Relaxed structures from a DFT study of SiClI3 adsorbed on Si-terminated Mo3Si(110)

They can include metastable forms and reference structures, such as a clean host or a free molecule. Learned potentials proposed many of the starting structures, and made any amorphous part.

A slab (ClI3Mo48Si25), relaxed in rev-vdW-DF2 with the first 32 atoms held:
77
Lattice="11.9807 0 0 -3.9936 11.2955 0 0 0 25" pbc="T T F"
Si 5.99 0 6
Si 9.984 1.412 6
Si 1.997 2.824 6
Si 5.99 4.236 6
Si -1.997 5.648 6
Si 1.997 7.06 6
Si 5.99 8.472 6
Si -1.997 9.884 6
Mo 0.499 0.706 6.865
Mo 3.494 0.706 6.865
Mo -0.499 3.53 6.865
Mo 8.486 3.53 6.865
Mo 4.493 6.354 6.865
Mo 7.488 6.354 6.865
Mo 0.499 9.178 6.865
Mo 3.494 9.178 6.865
Mo 7.987 0.706 7.729
Mo 5.99 2.118 7.729
Mo 3.994 3.53 7.729
Mo 1.997 4.942 7.729
Mo 0 6.354 7.729
Mo -1.997 7.766 7.729
Mo 7.987 9.178 7.729
Mo 5.99 10.589 7.729
Mo 1.498 2.118 8.594
Mo 10.483 2.118 8.594
Mo 6.489 4.942 8.594
Mo 9.485 4.942 8.594
Mo 2.496 7.766 8.594
Mo 5.491 7.766 8.594
Mo -1.498 10.589 8.594
Mo 1.498 10.589 8.594
Si 3.984 1.399 9.435
Si 7.997 2.837 9.437
Si -0.014 4.229 9.433
Si 4.002 5.662 9.437
Si -0.006 8.48 9.448
Si 3.992 9.869 9.433
Si -3.983 11.292 9.448
Si 7.988 7.061 9.455
Mo 9.44 0.608 10.306
Mo 6.545 0.795 10.313
Mo 5.433 3.448 10.316
Mo 2.561 3.611 10.313
Mo 1.42 6.279 10.306
Mo -1.465 6.455 10.312
Mo 6.574 9.242 10.312
Mo -2.55 9.101 10.357
Mo 0.003 2.122 11.137
Mo 9.979 3.532 11.149
Mo 3.997 7.762 11.15
Mo 1.999 9.182 11.137
Mo 2 0.713 11.162
Mo 7.983 4.938 11.166
Mo 5.988 6.348 11.166
Mo 0.005 10.595 11.162
Mo 4.448 2.055 12.103
Mo 7.517 2.172 12.113
Mo 0.445 4.853 12.066
Mo 3.535 4.987 12.113
Mo 4.427 10.509 12.066
Mo 8.39 7.63 12.218
Mo -0.359 7.896 12.169
Mo 7.564 10.765 12.168
Si 6.034 0.054 12.69
Si 9.901 1.38 12.658
Si 2.033 2.884 12.69
Si 5.946 4.173 12.694
Si -1.909 5.718 12.663
Si 1.994 6.971 12.658
Si 6.027 8.578 12.663
Si -2.022 9.848 12.747
I 0.12 8.132 14.967
I 7.624 11.294 14.967
I 8.235 7.409 15.142
Si -2.228 9.557 15.211
Cl -1.883 10.043 17.238

A slab (ClI3Mo48Si25), relaxed in rev-vdW-DF2 with the first 32 atoms held:
77
Lattice="11.9807 0 0 -3.9936 11.2955 0 0 0 25" pbc="T T F"
Si 5.99 0 6
Si 9.984 1.412 6
Si 1.997 2.824 6
Si 5.99 4.236 6
Si -1.997 5.648 6
Si 1.997 7.06 6
Si 5.99 8.472 6
Si -1.997 9.884 6
Mo 0.499 0.706 6.865
Mo 3.494 0.706 6.865
Mo -0.499 3.53 6.865
Mo 8.486 3.53 6.865
Mo 4.493 6.354 6.865
Mo 7.488 6.354 6.865
Mo 0.499 9.178 6.865
Mo 3.494 9.178 6.865
Mo 7.987 0.706 7.729
Mo 5.99 2.118 7.729
Mo 3.994 3.53 7.729
Mo 1.997 4.942 7.729
Mo 0 6.354 7.729
Mo -1.997 7.766 7.729
Mo 7.987 9.178 7.729
Mo 5.99 10.589 7.729
Mo 1.498 2.118 8.594
Mo 10.483 2.118 8.594
Mo 6.489 4.942 8.594
Mo 9.485 4.942 8.594
Mo 2.496 7.766 8.594
Mo 5.491 7.766 8.594
Mo -1.498 10.589 8.594
Mo 1.498 10.589 8.594
Si 3.984 1.399 9.435
Si 7.997 2.837 9.437
Si -0.013 4.229 9.432
Si 4.003 5.662 9.437
Si -0.007 8.48 9.445
Si 3.992 9.869 9.432
Si -3.983 11.292 9.445
Si 7.988 7.061 9.456
Mo 9.44 0.608 10.306
Mo 6.544 0.795 10.312
Mo 5.434 3.449 10.316
Mo 2.562 3.611 10.312
Mo 1.42 6.279 10.306
Mo -1.465 6.455 10.313
Mo 6.575 9.242 10.313
Mo -2.552 9.098 10.362
Mo 0.002 2.121 11.137
Mo 9.978 3.531 11.147
Mo 3.997 7.761 11.147
Mo 1.999 9.18 11.137
Mo 2 0.714 11.16
Mo 7.983 4.941 11.171
Mo 5.991 6.35 11.171
Mo 0.006 10.595 11.16
Mo 4.449 2.056 12.102
Mo 7.518 2.172 12.113
Mo 0.445 4.853 12.064
Mo 3.535 4.988 12.113
Mo 4.427 10.509 12.064
Mo 8.403 7.647 12.24
Mo -0.36 7.896 12.166
Mo 7.564 10.764 12.166
Si 6.035 0.055 12.688
Si 9.901 1.38 12.66
Si 2.034 2.884 12.688
Si 5.945 4.172 12.695
Si -1.91 5.709 12.662
Si 1.994 6.971 12.66
Si 6.019 8.574 12.662
Si -2.012 9.862 12.744
Cl 8.396 7.638 14.874
I 0.085 8.088 14.967
I 7.597 11.248 14.967
Si -2.316 9.432 15.178
I -2.188 9.614 17.703

A slab (ClI3Mo48Si25), relaxed in rev-vdW-DF2 with the first 32 atoms held:
77
Lattice="11.9807 0 0 -3.9936 11.2955 0 0 0 25" pbc="T T F"
Si 5.99 0 6
Si 9.984 1.412 6
Si 1.997 2.824 6
Si 5.99 4.236 6
Si -1.997 5.648 6
Si 1.997 7.06 6
Si 5.99 8.472 6
Si -1.997 9.884 6
Mo 0.499 0.706 6.865
Mo 3.494 0.706 6.865
Mo -0.499 3.53 6.865
Mo 8.486 3.53 6.865
Mo 4.493 6.354 6.865
Mo 7.488 6.354 6.865
Mo 0.499 9.178 6.865
Mo 3.494 9.178 6.865
Mo 7.987 0.706 7.729
Mo 5.99 2.118 7.729
Mo 3.994 3.53 7.729
Mo 1.997 4.942 7.729
Mo 0 6.354 7.729
Mo -1.997 7.766 7.729
Mo 7.987 9.178 7.729
Mo 5.99 10.589 7.729
Mo 1.498 2.118 8.594
Mo 10.483 2.118 8.594
Mo 6.489 4.942 8.594
Mo 9.485 4.942 8.594
Mo 2.496 7.766 8.594
Mo 5.491 7.766 8.594
Mo -1.498 10.589 8.594
Mo 1.498 10.589 8.594
Si 11.977 0 9.447
Si 3.988 1.399 9.436
Si 7.988 2.821 9.447
Si -0.001 4.234 9.444
Si 4.001 5.665 9.441
Si 7.977 7.05 9.436
Si 0.014 8.484 9.441
Si 3.987 9.875 9.448
Mo 9.437 0.639 10.339
Mo 6.551 0.789 10.316
Mo 5.443 3.437 10.309
Mo 2.539 3.626 10.307
Mo 1.434 6.264 10.325
Mo -1.422 6.426 10.307
Mo -2.568 9.101 10.309
Mo 6.548 9.263 10.316
Mo 1.995 0.703 11.137
Mo 0.003 2.12 11.149
Mo 9.985 3.534 11.148
Mo 7.985 4.939 11.137
Mo 5.988 6.362 11.154
Mo 3.988 7.761 11.165
Mo 1.994 9.17 11.165
Mo 0.009 10.591 11.154
Mo 4.446 2.04 12.079
Mo 3.534 5.005 12.096
Mo 8.429 7.695 12.079
Mo -0.453 7.824 12.096
Mo 4.438 10.512 12.068
Mo 7.576 2.28 12.18
Mo 0.396 4.795 12.191
Mo 7.611 10.727 12.18
Si 6.059 0.083 12.687
Si 2.069 2.866 12.663
Si 5.912 4.201 12.663
Si -1.982 5.73 12.663
Si 1.927 6.961 12.698
Si 6.046 8.564 12.687
Si -2.003 9.799 12.663
Si 9.962 1.381 12.763
I 7.77 2.918 14.977
I -3.834 11.122 14.977
Si 10.4 2.001 15.133
I -0.044 4.175 15.086
Cl 10.274 1.823 17.236

A slab (ClI3Mo48Si25), relaxed in rev-vdW-DF2 with the first 32 atoms held:
77
Lattice="11.9807 0 0 -3.9936 11.2955 0 0 0 25" pbc="T T F"
Si 5.99 0 6
Si 9.984 1.412 6
Si 1.997 2.824 6
Si 5.99 4.236 6
Si -1.997 5.648 6
Si 1.997 7.06 6
Si 5.99 8.472 6
Si -1.997 9.884 6
Mo 0.499 0.706 6.865
Mo 3.494 0.706 6.865
Mo -0.499 3.53 6.865
Mo 8.486 3.53 6.865
Mo 4.493 6.354 6.865
Mo 7.488 6.354 6.865
Mo 0.499 9.178 6.865
Mo 3.494 9.178 6.865
Mo 7.987 0.706 7.729
Mo 5.99 2.118 7.729
Mo 3.994 3.53 7.729
Mo 1.997 4.942 7.729
Mo 0 6.354 7.729
Mo -1.997 7.766 7.729
Mo 7.987 9.178 7.729
Mo 5.99 10.589 7.729
Mo 1.498 2.118 8.594
Mo 10.483 2.118 8.594
Mo 6.489 4.942 8.594
Mo 9.485 4.942 8.594
Mo 2.496 7.766 8.594
Mo 5.491 7.766 8.594
Mo -1.498 10.589 8.594
Mo 1.498 10.589 8.594
Si 0.018 0.009 9.434
Si 3.995 1.409 9.447
Si 7.992 2.839 9.432
Si -0.008 4.23 9.436
Si 4.001 5.661 9.441
Si 7.991 7.059 9.45
Si 3.985 9.872 9.439
Si 0.001 8.478 9.451
Mo 9.418 0.62 10.306
Mo 6.532 0.789 10.318
Mo 5.429 3.452 10.315
Mo 2.573 3.598 10.317
Mo 1.426 6.283 10.314
Mo -1.45 6.449 10.32
Mo -2.537 9.08 10.344
Mo 6.556 9.25 10.295
Mo 2.005 0.714 11.149
Mo 0.001 2.122 11.149
Mo 9.985 3.534 11.146
Mo 0.003 10.586 11.148
Mo 7.988 4.946 11.166
Mo 5.995 6.353 11.162
Mo 4.003 7.774 11.154
Mo 2 9.19 11.163
Mo 7.549 2.203 12.044
Mo 7.521 10.685 12.039
Mo 4.393 1.99 12.147
Mo 0.446 4.852 12.074
Mo 3.555 4.999 12.106
Mo 4.449 10.55 12.12
Mo 8.396 7.625 12.191
Mo -0.384 7.885 12.195
Si 6.052 0.039 12.728
Si 9.935 1.357 12.677
Si 2.038 2.898 12.694
Si 5.937 4.155 12.692
Si -1.909 5.714 12.676
Si 2 6.966 12.659
Si 6.025 8.571 12.662
Si -2.05 9.89 12.714
I 4.656 0.964 14.894
I 0.101 8.089 15.074
Si -2.098 9.44 15.053
I 8.169 7.501 15.156
Cl -2.446 10.549 16.784
